Relaxed structures: F-43m InP(111)B on P3121 Se(10-10)

8 cells of InP(111)B on 6 of Se(10-10), with [10-1] along [1-210]; the film is strained by +4.7% and +3.6% in the plane and −2.3% along its normal. The learned potential PET-MAD placed the film on the substrate, for up to three pairs of terminations. DFT then relaxed up to 6 Å on each side of the interface, with the rest of the substrate held and the rest of the film rigid, and the same atoms of each slab alone.

The interface (56 In, 56 P and 108 Se atoms), relaxed in r2SCAN+rVV10:
220
Lattice="8.6239 0 0 0 15.0937 0 0 0 57.6" pbc="T T F"
Se 2.602 4.926 6.962
Se 6.913 4.926 6.962
Se 2.602 9.957 6.962
Se 6.913 9.957 6.962
Se 2.602 14.988 6.962
Se 6.913 14.988 6.962
Se 1.185 1.598 7.742
Se 5.496 1.598 7.742
Se 1.185 6.629 7.742
Se 5.496 6.629 7.742
Se 1.185 11.66 7.742
Se 5.496 11.66 7.742
Se 2.619 3.26 8.657
Se 6.931 3.26 8.657
Se 2.619 8.291 8.657
Se 6.931 8.291 8.657
Se 2.619 13.322 8.657
Se 6.931 13.322 8.657
Se 0.456 5.018 10.842
Se 4.768 5.018 10.842
Se 0.456 10.05 10.842
Se 4.768 10.05 10.842
Se 0.456 15.081 10.842
Se 4.768 15.081 10.842
Se 3.33 1.677 11.687
Se 7.642 1.677 11.687
Se 3.33 6.708 11.687
Se 7.642 6.708 11.687
Se 3.33 11.739 11.687
Se 7.642 11.739 11.687
Se 0.491 3.354 12.537
Se 4.803 3.354 12.537
Se 0.491 8.385 12.537
Se 4.803 8.385 12.537
Se 0.491 13.417 12.537
Se 4.803 13.417 12.537
Se 2.647 0 14.57
Se 6.959 0 14.57
Se 2.647 5.031 14.57
Se 6.959 5.031 14.57
Se 2.647 10.062 14.57
Se 6.959 10.062 14.57
Se 1.174 1.677 15.421
Se 5.486 1.677 15.421
Se 1.174 6.708 15.421
Se 5.486 6.708 15.421
Se 1.174 11.739 15.421
Se 5.486 11.739 15.421
Se 2.647 3.354 16.272
Se 6.959 3.354 16.272
Se 2.647 8.385 16.272
Se 6.959 8.385 16.272
Se 2.647 13.417 16.272
Se 6.959 13.417 16.272
Se 0.491 0 18.305
Se 4.803 0 18.305
Se 0.491 5.031 18.305
Se 4.803 5.031 18.305
Se 0.491 10.062 18.305
Se 4.803 10.062 18.305
Se 3.33 1.677 19.155
Se 7.642 1.677 19.155
Se 3.33 6.708 19.155
Se 7.642 6.708 19.155
Se 3.33 11.739 19.155
Se 7.642 11.739 19.155
Se 0.491 3.354 20.006
Se 4.803 3.354 20.006
Se 0.491 8.385 20.006
Se 4.803 8.385 20.006
Se 0.491 13.417 20.006
Se 4.803 13.417 20.006
Se 2.647 0 22.039
Se 6.959 0 22.039
Se 2.647 5.031 22.039
Se 6.959 5.031 22.039
Se 2.647 10.062 22.039
Se 6.959 10.062 22.039
Se 5.487 1.68 22.844
Se 1.099 6.672 22.812
Se 1.204 1.682 22.935
Se 5.476 6.696 22.931
Se 5.493 11.739 22.876
Se 1.211 11.759 22.881
Se 6.936 3.354 23.715
Se 2.445 8.394 23.741
Se 2.755 13.383 23.68
Se 2.614 3.394 23.771
Se 6.866 8.41 23.779
Se 6.872 13.456 23.771
Se 4.005 10.295 25.901
Se 0.627 14.649 25.995
Se 4.348 0.286 26.058
Se 7.793 1.355 26.105
Se 0.312 10.261 26.122
Se 2.208 6.885 26.556
Se 5.07 3.462 26.927
Se 8.165 5.095 27.006
Se 4.054 8.273 27.085
Se 7.236 11.569 27.087
Se 2.352 0.495 27.327
Se 2.718 11.757 27.25
Se 5.974 5.673 27.44
In 6.044 0.852 27.961
In 0.799 8.476 28.014
Se 6.789 8.393 28.422
Se 3.256 3.684 28.463
Se 8.382 13.074 28.479
Se 4.434 12.8 28.55
Se 8.591 3.481 28.664
P 1.709 0.757 30.41
P 1.758 8.364 30.415
P 6.045 0.738 30.515
P 3.869 4.409 30.543
P 6.236 8.285 30.601
P 8.235 12.179 30.625
P 8.279 4.445 30.724
P 3.992 12.149 30.691
In 3.933 7.018 31.101
In 6.065 3.205 31.333
In 1.762 10.837 31.253
In 8.38 7.039 31.381
In 6.119 10.814 31.35
In 3.79 14.704 31.369
In 8.295 14.708 31.415
In 1.769 3.053 31.5
P 3.961 7.024 33.756
P 1.808 10.809 33.849
P 6.105 3.253 33.9
P 8.283 7.012 33.927
P 6.125 10.8 33.917
P 3.962 14.589 33.928
P 1.809 3.26 34.015
P 8.253 14.586 33.959
In 3.96 1.99 34.671
In 8.272 1.99 34.671
In 1.804 5.763 34.671
In 6.116 5.763 34.671
In 3.96 9.537 34.671
In 8.272 9.537 34.671
In 1.804 13.31 34.671
In 6.116 13.31 34.671
P 3.96 1.994 37.225
P 8.272 1.994 37.225
P 1.804 5.768 37.225
P 6.116 5.768 37.225
P 3.96 9.541 37.225
P 8.272 9.541 37.225
P 1.804 13.315 37.225
P 6.116 13.315 37.225
In 1.804 0.732 37.991
In 6.116 0.732 37.991
In 3.96 4.506 37.991
In 8.272 4.506 37.991
In 1.804 8.279 37.991
In 6.116 8.279 37.991
In 3.96 12.053 37.991
In 8.272 12.053 37.991
P 1.804 0.737 40.545
P 6.116 0.737 40.545
P 3.96 4.51 40.545
P 8.272 4.51 40.545
P 1.804 8.283 40.545
P 6.116 8.283 40.545
P 3.96 12.057 40.545
P 8.272 12.057 40.545
In 1.804 3.248 41.311
In 6.116 3.248 41.311
In 3.96 7.021 41.311
In 8.272 7.021 41.311
In 1.804 10.795 41.311
In 6.116 10.795 41.311
In 3.96 14.568 41.311
In 8.272 14.568 41.311
P 1.804 3.252 43.865
P 6.116 3.252 43.865
P 3.96 7.026 43.865
P 8.272 7.026 43.865
P 1.804 10.799 43.865
P 6.116 10.799 43.865
P 3.96 14.572 43.865
P 8.272 14.572 43.865
In 3.96 1.99 44.631
In 8.272 1.99 44.631
In 1.804 5.763 44.631
In 6.116 5.763 44.631
In 3.96 9.537 44.631
In 8.272 9.537 44.631
In 1.804 13.31 44.631
In 6.116 13.31 44.631
P 3.962 1.979 47.184
P 8.275 1.979 47.187
P 1.804 5.753 47.186
P 6.119 5.754 47.186
P 3.963 9.526 47.187
P 8.274 9.526 47.184
P 1.808 13.301 47.186
P 6.116 13.3 47.186
In 3.963 4.486 47.902
In 8.275 12.033 47.902
In 1.821 0.707 47.969
In 6.104 0.707 47.971
In 8.273 4.502 47.976
In 1.792 8.253 47.971
In 6.133 8.253 47.969
In 3.961 12.049 47.976
P 3.965 4.476 50.511
P 8.277 12.023 50.511
P 1.995 0.603 50.56
P 5.939 0.601 50.563
In 1.655 3.116 50.647
In 6.274 3.115 50.646
P 8.276 4.665 50.571
In 3.967 7.171 50.65
P 1.627 8.148 50.563
P 6.307 8.15 50.56
In 1.962 10.662 50.646
In 5.967 10.663 50.647
P 3.964 12.212 50.571
In 8.279 14.717 50.65

The strained slab of F-43m InP(111)B alone (56 In and 56 P atoms), relaxed in r2SCAN+rVV10:
112
Lattice="8.6239 0 0 0 15.0937 0 0 0 34.56" pbc="T T F"
In 1.799 5.78 6.655
In 6.111 13.327 6.657
P 1.8 0.747 7.622
P 6.113 8.294 7.622
P 6.113 0.578 7.87
P 3.814 4.603 7.878
P 8.41 4.602 7.88
P 1.801 8.126 7.868
P 4.099 12.149 7.881
P 8.126 12.15 7.878
In 6.112 3.256 8.299
In 1.8 10.801 8.299
In 1.801 3.064 8.722
In 4.121 7.128 8.727
In 8.104 7.129 8.728
In 6.113 10.61 8.723
In 3.791 14.675 8.729
In 8.434 14.675 8.728
P 6.115 3.241 10.991
P 1.803 10.789 10.991
P 1.803 3.239 11.256
P 3.963 7.018 11.26
P 8.267 7.018 11.26
P 6.115 10.786 11.257
P 3.955 14.564 11.26
P 8.275 14.565 11.26
In 3.959 1.975 11.946
In 8.271 1.975 11.946
In 1.803 5.748 11.946
In 6.115 5.748 11.946
In 3.959 9.522 11.946
In 8.271 9.522 11.946
In 1.803 13.295 11.946
In 6.115 13.295 11.946
P 3.959 1.979 14.499
P 8.271 1.979 14.499
P 1.803 5.753 14.499
P 6.115 5.753 14.499
P 3.959 9.526 14.499
P 8.271 9.526 14.499
P 1.803 13.299 14.499
P 6.115 13.299 14.499
In 1.803 0.717 15.266
In 6.115 0.717 15.266
In 3.959 4.49 15.266
In 8.271 4.49 15.266
In 1.803 8.264 15.266
In 6.115 8.264 15.266
In 3.959 12.037 15.266
In 8.271 12.037 15.266
P 1.803 0.721 17.819
P 6.115 0.721 17.819
P 3.959 4.495 17.819
P 8.271 4.495 17.819
P 1.803 8.268 17.819
P 6.115 8.268 17.819
P 3.959 12.042 17.819
P 8.271 12.042 17.819
In 1.803 3.233 18.586
In 6.115 3.233 18.586
In 3.959 7.006 18.586
In 8.271 7.006 18.586
In 1.803 10.78 18.586
In 6.115 10.78 18.586
In 3.959 14.553 18.586
In 8.271 14.553 18.586
P 1.803 3.237 21.139
P 6.115 3.237 21.139
P 3.959 7.01 21.139
P 8.271 7.01 21.139
P 1.803 10.784 21.139
P 6.115 10.784 21.139
P 3.959 14.557 21.139
P 8.271 14.557 21.139
In 3.959 1.975 21.906
In 8.271 1.975 21.906
In 1.803 5.748 21.906
In 6.115 5.748 21.906
In 3.959 9.522 21.906
In 8.271 9.522 21.906
In 1.803 13.295 21.906
In 6.115 13.295 21.906
P 3.962 1.964 24.459
P 8.274 1.964 24.461
P 1.803 5.738 24.461
P 6.119 5.739 24.46
P 3.962 9.511 24.461
P 8.274 9.511 24.459
P 1.807 13.286 24.46
P 6.115 13.285 24.461
In 1.821 0.691 25.244
In 6.103 0.691 25.246
In 3.963 4.471 25.176
In 1.791 8.238 25.246
In 6.133 8.238 25.244
In 8.275 12.018 25.176
In 8.273 4.487 25.25
In 3.961 12.034 25.25
P 1.995 0.588 27.835
P 5.938 0.586 27.837
P 3.965 4.46 27.786
P 8.276 4.65 27.845
P 1.626 8.132 27.837
P 6.307 8.134 27.835
P 8.277 12.007 27.786
P 3.964 12.197 27.845
In 1.655 3.101 27.922
In 6.274 3.1 27.921
In 3.967 7.155 27.924
In 1.962 10.646 27.921
In 5.966 10.648 27.922
In 8.279 14.702 27.924

The interface (56 In, 56 P and 108 Se atoms), relaxed in r2SCAN+rVV10:
220
Lattice="8.6239 0 0 0 15.0937 0 0 0 60.48" pbc="T T F"
Se 2.602 4.926 7.534
Se 6.913 4.926 7.534
Se 2.602 9.957 7.534
Se 6.913 9.957 7.534
Se 2.602 14.988 7.534
Se 6.913 14.988 7.534
Se 1.185 1.598 8.313
Se 5.496 1.598 8.313
Se 1.185 6.629 8.313
Se 5.496 6.629 8.313
Se 1.185 11.66 8.313
Se 5.496 11.66 8.313
Se 2.619 3.26 9.229
Se 6.931 3.26 9.229
Se 2.619 8.291 9.229
Se 6.931 8.291 9.229
Se 2.619 13.322 9.229
Se 6.931 13.322 9.229
Se 0.456 5.018 11.414
Se 4.768 5.018 11.414
Se 0.456 10.05 11.414
Se 4.768 10.05 11.414
Se 0.456 15.081 11.414
Se 4.768 15.081 11.414
Se 3.33 1.677 12.258
Se 7.642 1.677 12.258
Se 3.33 6.708 12.258
Se 7.642 6.708 12.258
Se 3.33 11.739 12.258
Se 7.642 11.739 12.258
Se 0.491 3.354 13.109
Se 4.803 3.354 13.109
Se 0.491 8.385 13.109
Se 4.803 8.385 13.109
Se 0.491 13.417 13.109
Se 4.803 13.417 13.109
Se 2.647 0 15.142
Se 6.959 0 15.142
Se 2.647 5.031 15.142
Se 6.959 5.031 15.142
Se 2.647 10.062 15.142
Se 6.959 10.062 15.142
Se 1.174 1.677 15.993
Se 5.486 1.677 15.993
Se 1.174 6.708 15.993
Se 5.486 6.708 15.993
Se 1.174 11.739 15.993
Se 5.486 11.739 15.993
Se 2.647 3.354 16.844
Se 6.959 3.354 16.844
Se 2.647 8.385 16.844
Se 6.959 8.385 16.844
Se 2.647 13.417 16.844
Se 6.959 13.417 16.844
Se 0.491 0 18.876
Se 4.803 0 18.876
Se 0.491 5.031 18.876
Se 4.803 5.031 18.876
Se 0.491 10.062 18.876
Se 4.803 10.062 18.876
Se 3.33 1.677 19.727
Se 7.642 1.677 19.727
Se 3.33 6.708 19.727
Se 7.642 6.708 19.727
Se 3.33 11.739 19.727
Se 7.642 11.739 19.727
Se 0.491 3.354 20.578
Se 4.803 3.354 20.578
Se 0.491 8.385 20.578
Se 4.803 8.385 20.578
Se 0.491 13.417 20.578
Se 4.803 13.417 20.578
Se 2.647 0 22.611
Se 6.959 0 22.611
Se 2.647 5.031 22.611
Se 6.959 5.031 22.611
Se 2.647 10.062 22.611
Se 6.959 10.062 22.611
Se 1.191 1.703 23.415
Se 5.488 1.696 23.412
Se 1.138 11.731 23.377
Se 1.179 6.705 23.493
Se 5.532 6.722 23.511
Se 5.484 11.707 23.514
Se 2.627 3.38 24.328
Se 6.904 3.378 24.331
Se 2.622 8.396 24.33
Se 7.009 8.408 24.324
Se 2.592 13.398 24.301
Se 6.934 13.412 24.333
Se 0.3 0.115 26.207
Se 4.603 0.07 26.153
Se 0.692 10.297 26.222
Se 0.389 5.047 26.682
Se 4.573 5.114 26.763
Se 4.97 9.965 26.825
Se 3.063 1.639 27.028
Se 7.405 1.635 27.189
Se 3.477 11.729 27.184
Se 7.961 11.841 27.228
Se 7.487 6.655 27.519
Se 3.263 6.736 27.87
Se 4.904 13.546 27.877
Se 0.739 13.637 27.951
Se 0.287 3.229 28.189
Se 4.555 3.18 28.161
Se 0.206 8.342 28.514
Se 4.7 8.517 28.752
P 4.045 0.679 30.432
P 1.85 4.507 30.437
P 6.219 4.509 30.419
P 1.905 12.016 30.394
P 6.116 12.024 30.381
P 8.424 8.142 30.786
In 6.361 9.667 31.274
In 4.042 5.328 31.421
In 8.311 12.694 31.418
In 4.019 13.289 31.369
In 2.354 2.246 31.467
In 5.703 2.267 31.496
In 8.354 5.529 31.476
In 1.646 9.793 31.502
P 4.018 5.763 33.949
P 6.15 9.485 33.869
P 4.01 13.275 33.949
P 8.316 13.299 33.918
P 1.837 1.942 33.956
P 6.209 1.95 33.973
P 8.318 5.739 34.015
P 1.882 9.5 34.008
In 4.018 3.227 34.729
In 8.338 3.244 34.732
In 1.852 6.982 34.723
In 6.172 7.012 34.721
In 4.043 10.796 34.717
In 8.296 10.776 34.715
In 1.871 14.519 34.712
In 6.147 14.524 34.711
P 4.018 3.24 37.281
P 8.33 3.24 37.281
P 1.862 7.013 37.281
P 6.174 7.013 37.281
P 4.018 10.787 37.281
P 8.33 10.787 37.281
P 1.862 14.56 37.281
P 6.174 14.56 37.281
In 4.018 0.728 38.047
In 8.33 0.728 38.047
In 1.862 4.502 38.047
In 6.174 4.502 38.047
In 4.018 8.275 38.047
In 8.33 8.275 38.047
In 1.862 12.049 38.047
In 6.174 12.049 38.047
P 4.018 0.724 40.601
P 8.33 0.724 40.601
P 1.862 4.498 40.601
P 6.174 4.498 40.601
P 4.018 8.271 40.601
P 8.33 8.271 40.601
P 1.862 12.044 40.601
P 6.174 12.044 40.601
In 1.862 1.986 41.367
In 6.174 1.986 41.367
In 4.018 5.76 41.367
In 8.33 5.76 41.367
In 1.862 9.533 41.367
In 6.174 9.533 41.367
In 4.018 13.306 41.367
In 8.33 13.306 41.367
P 1.862 1.982 43.921
P 6.174 1.982 43.921
P 4.018 5.755 43.921
P 8.33 5.755 43.921
P 1.862 9.529 43.921
P 6.174 9.529 43.921
P 4.018 13.302 43.921
P 8.33 13.302 43.921
In 4.018 3.244 44.687
In 8.33 3.244 44.687
In 1.862 7.017 44.687
In 6.174 7.017 44.687
In 4.018 10.791 44.687
In 8.33 10.791 44.687
In 1.862 14.564 44.687
In 6.174 14.564 44.687
P 4.018 3.24 47.241
P 8.33 3.24 47.241
P 1.862 7.013 47.241
P 6.174 7.013 47.241
P 4.018 10.787 47.241
P 8.33 10.787 47.241
P 1.862 14.56 47.241
P 6.174 14.56 47.241
In 4.016 0.728 47.906
In 1.856 4.507 47.908
In 6.18 4.509 47.906
In 8.328 8.274 47.906
In 1.869 12.056 47.906
In 6.168 12.054 47.908
In 8.33 0.731 48.263
In 4.018 8.278 48.263
P 6.209 4.533 50.449
P 1.897 12.08 50.449
P 4.021 0.713 50.451
P 1.829 4.53 50.457
P 8.333 8.26 50.451
P 6.141 12.077 50.457
In 8.33 5.791 50.64
In 4.018 13.338 50.64
P 8.333 0.741 50.984
P 4.021 8.288 50.984
In 2.084 2.136 51.489
In 5.945 2.141 51.494
In 4.022 5.492 51.488
In 1.633 9.688 51.494
In 6.396 9.683 51.489
In 8.334 13.039 51.488
P 4.018 3.253 52.976
P 8.33 10.799 52.976

The strained slab of F-43m InP(111)B alone (56 In and 56 P atoms), relaxed in r2SCAN+rVV10:
112
Lattice="8.6239 0 0 0 15.0937 0 0 0 35.84" pbc="T T F"
P 1.809 4.503 6.648
P 6.228 4.503 6.649
P 1.916 12.051 6.647
P 6.122 12.05 6.647
P 4.019 0.654 6.653
P 8.331 8.202 6.654
In 2.34 2.25 7.666
In 5.699 2.25 7.667
In 4.019 5.176 7.667
In 8.331 5.745 7.654
In 1.387 9.797 7.667
In 6.652 9.798 7.667
In 8.331 12.724 7.667
In 4.019 13.291 7.654
P 1.828 1.957 10.164
P 6.21 1.958 10.165
P 4.02 5.785 10.161
P 8.331 5.75 10.217
P 1.898 9.504 10.165
P 6.141 9.504 10.165
P 4.019 13.297 10.217
P 8.331 13.333 10.16
In 4.019 3.239 10.942
In 8.331 3.267 10.937
In 1.845 7.003 10.936
In 6.194 7.004 10.936
In 4.019 10.813 10.937
In 8.331 10.787 10.942
In 1.882 14.55 10.936
In 6.157 14.551 10.936
P 4.02 3.252 13.499
P 8.332 3.252 13.499
P 1.864 7.026 13.499
P 6.176 7.026 13.499
P 4.02 10.799 13.499
P 8.332 10.799 13.499
P 1.864 14.572 13.499
P 6.176 14.572 13.499
In 4.02 0.741 14.265
In 8.332 0.741 14.265
In 1.864 4.514 14.265
In 6.176 4.514 14.265
In 4.02 8.287 14.265
In 8.332 8.287 14.265
In 1.864 12.061 14.265
In 6.176 12.061 14.265
P 4.02 0.737 16.819
P 8.332 0.737 16.819
P 1.864 4.51 16.819
P 6.176 4.51 16.819
P 4.02 8.283 16.819
P 8.332 8.283 16.819
P 1.864 12.057 16.819
P 6.176 12.057 16.819
In 1.864 1.998 17.585
In 6.176 1.998 17.585
In 4.02 5.772 17.585
In 8.332 5.772 17.585
In 1.864 9.545 17.585
In 6.176 9.545 17.585
In 4.02 13.319 17.585
In 8.332 13.319 17.585
P 1.864 1.994 20.139
P 6.176 1.994 20.139
P 4.02 5.768 20.139
P 8.332 5.768 20.139
P 1.864 9.541 20.139
P 6.176 9.541 20.139
P 4.02 13.315 20.139
P 8.332 13.315 20.139
In 4.02 3.256 20.905
In 8.332 3.256 20.905
In 1.864 7.03 20.905
In 6.176 7.03 20.905
In 4.02 10.803 20.905
In 8.332 10.803 20.905
In 1.864 14.576 20.905
In 6.176 14.576 20.905
P 4.02 3.252 23.459
P 8.332 3.252 23.459
P 1.864 7.026 23.459
P 6.176 7.026 23.459
P 4.02 10.799 23.459
P 8.332 10.799 23.459
P 1.864 14.572 23.459
P 6.176 14.572 23.459
In 4.018 0.74 24.124
In 1.857 4.52 24.126
In 6.182 4.522 24.124
In 8.33 8.287 24.124
In 1.87 12.069 24.124
In 6.17 12.067 24.126
In 8.332 0.743 24.481
In 4.02 8.29 24.481
P 4.023 0.725 26.669
P 1.83 4.542 26.675
P 6.211 4.545 26.667
P 8.335 8.272 26.669
P 1.899 12.092 26.667
P 6.142 12.089 26.675
In 8.332 5.804 26.858
In 4.02 13.35 26.858
P 8.335 0.753 27.202
P 4.023 8.3 27.202
In 2.086 2.149 27.707
In 5.947 2.153 27.712
In 4.024 5.505 27.707
In 1.635 9.7 27.712
In 6.398 9.696 27.707
In 8.335 13.051 27.707
P 4.02 3.265 29.194
P 8.332 10.812 29.194
